Relaxed structures: Fm-3m Ir(100) on P213 CoSi(100)

5 cells of Ir(100) on 2 of CoSi(100), with [031] along [011]; the film is strained by +2.1% and +2.1% in the plane and −1.5% along its normal. The learned potential PET-MAD placed the film on the substrate, for up to three pairs of terminations. DFT then relaxed up to 6 Å on each side of the interface, with the rest of the substrate held and the rest of the film rigid, and the same atoms of each slab alone.

The interface (Co24Ir35Si24), relaxed in r2SCAN+rVV10:
83
Lattice="4.3759 4.3759 0 -4.3759 4.3759 0 0 0 38.4" pbc="T T F"
Si -1.705 2.561 6.809
Si -1.705 6.937 6.809
Co 0.473 1.757 6.875
Co 0.473 6.132 6.875
Si 0.418 3.941 7.452
Si 0.418 8.317 7.452
Co -1.732 4.793 7.685
Co 2.644 4.793 7.685
Si -0.408 1.772 8.951
Co -2.637 2.651 8.964
Co 1.739 2.651 8.964
Si -0.408 6.148 8.951
Co -0.46 3.902 9.845
Si -2.607 4.781 9.765
Si 1.769 4.781 9.765
Co -0.46 8.278 9.845
Co 0.455 1.722 11.097
Si -1.78 2.591 11.138
Co 0.455 6.098 11.097
Si -1.78 6.967 11.138
Si -3.966 3.966 11.952
Si 0.41 3.966 11.952
Co -1.732 4.832 11.998
Co 2.644 4.832 11.998
Si -0.41 1.778 13.32
Co -2.644 2.644 13.274
Co 1.732 2.644 13.274
Si -0.41 6.154 13.32
Si -2.604 4.781 14.124
Si 1.772 4.79 14.145
Co -0.46 3.911 14.185
Co 3.899 3.922 14.195
Co 0.452 1.71 15.442
Si -1.763 2.57 15.544
Si 2.573 2.619 15.511
Co 0.455 6.1 15.462
Si 0.387 3.979 16.319
Co -1.76 4.853 16.315
Si 0.383 8.342 16.321
Co 2.644 4.838 16.464
Co 1.631 2.646 17.623
Co 1.693 7.029 17.631
Si -0.44 6.145 17.735
Si -0.545 1.751 18.109
Co -0.607 3.997 18.407
Si -2.705 4.938 18.354
Co -0.364 8.204 18.532
Si 1.743 4.605 18.653
Ir 0.463 6 20.019
Ir 2.269 2.481 20.273
Ir -0.319 3.275 20.546
Ir -2.955 4.181 20.465
Ir 3.188 5.145 20.466
Ir -1.181 5.113 22.222
Ir -0.329 7.653 22.245
Ir 0.632 1.567 22.279
Ir -2.09 2.438 22.282
Ir 1.433 4.208 22.255
Ir 2.322 2.45 24.146
Ir -0.314 3.326 24.129
Ir 3.192 5.07 24.133
Ir 0.568 5.947 24.14
Ir -2.947 4.193 24.151
Ir 0.56 1.573 26.022
Ir -2.065 2.448 26.022
Ir 1.435 4.199 26.022
Ir -1.19 5.074 26.022
Ir -0.315 7.699 26.022
Ir 2.311 2.447 27.925
Ir -0.315 3.322 27.925
Ir -2.94 4.197 27.925
Ir 3.186 5.073 27.925
Ir 0.56 5.948 27.925
Ir 0.561 1.57 29.827
Ir -2.064 2.445 29.827
Ir 1.436 4.195 29.827
Ir -1.189 5.07 29.827
Ir -0.314 7.696 29.827
Ir 2.314 2.443 31.605
Ir -0.311 3.319 31.605
Ir -2.937 4.194 31.605
Ir 3.189 5.069 31.605
Ir 0.564 5.944 31.605

The strained slab of Fm-3m Ir(100) alone (Ir35), relaxed in r2SCAN+rVV10:
35
Lattice="4.3759 4.3759 0 -4.3759 4.3759 0 0 0 25.6" pbc="T T F"
Ir 2.236 2.52 7.237
Ir -0.39 3.395 7.237
Ir -3.015 4.27 7.237
Ir 3.111 5.146 7.237
Ir 0.486 6.021 7.237
Ir 0.486 1.645 9.008
Ir -2.14 2.52 9.008
Ir 1.361 4.271 9.008
Ir -1.265 5.146 9.008
Ir -0.389 7.771 9.008
Ir 2.236 2.52 10.914
Ir -0.39 3.395 10.914
Ir -3.015 4.271 10.914
Ir 3.111 5.146 10.914
Ir 0.486 6.021 10.914
Ir 0.485 1.645 12.799
Ir -2.14 2.521 12.799
Ir 1.361 4.271 12.799
Ir -1.265 5.146 12.799
Ir -0.39 7.772 12.799
Ir 2.236 2.519 14.701
Ir -0.39 3.395 14.701
Ir -3.015 4.27 14.701
Ir 3.111 5.145 14.701
Ir 0.486 6.02 14.701
Ir 0.486 1.642 16.603
Ir -2.139 2.517 16.603
Ir 1.362 4.267 16.603
Ir -1.264 5.143 16.603
Ir -0.389 7.768 16.603
Ir 2.239 2.516 18.382
Ir -0.386 3.391 18.382
Ir -3.012 4.266 18.382
Ir 3.115 5.141 18.382
Ir 0.489 6.016 18.382
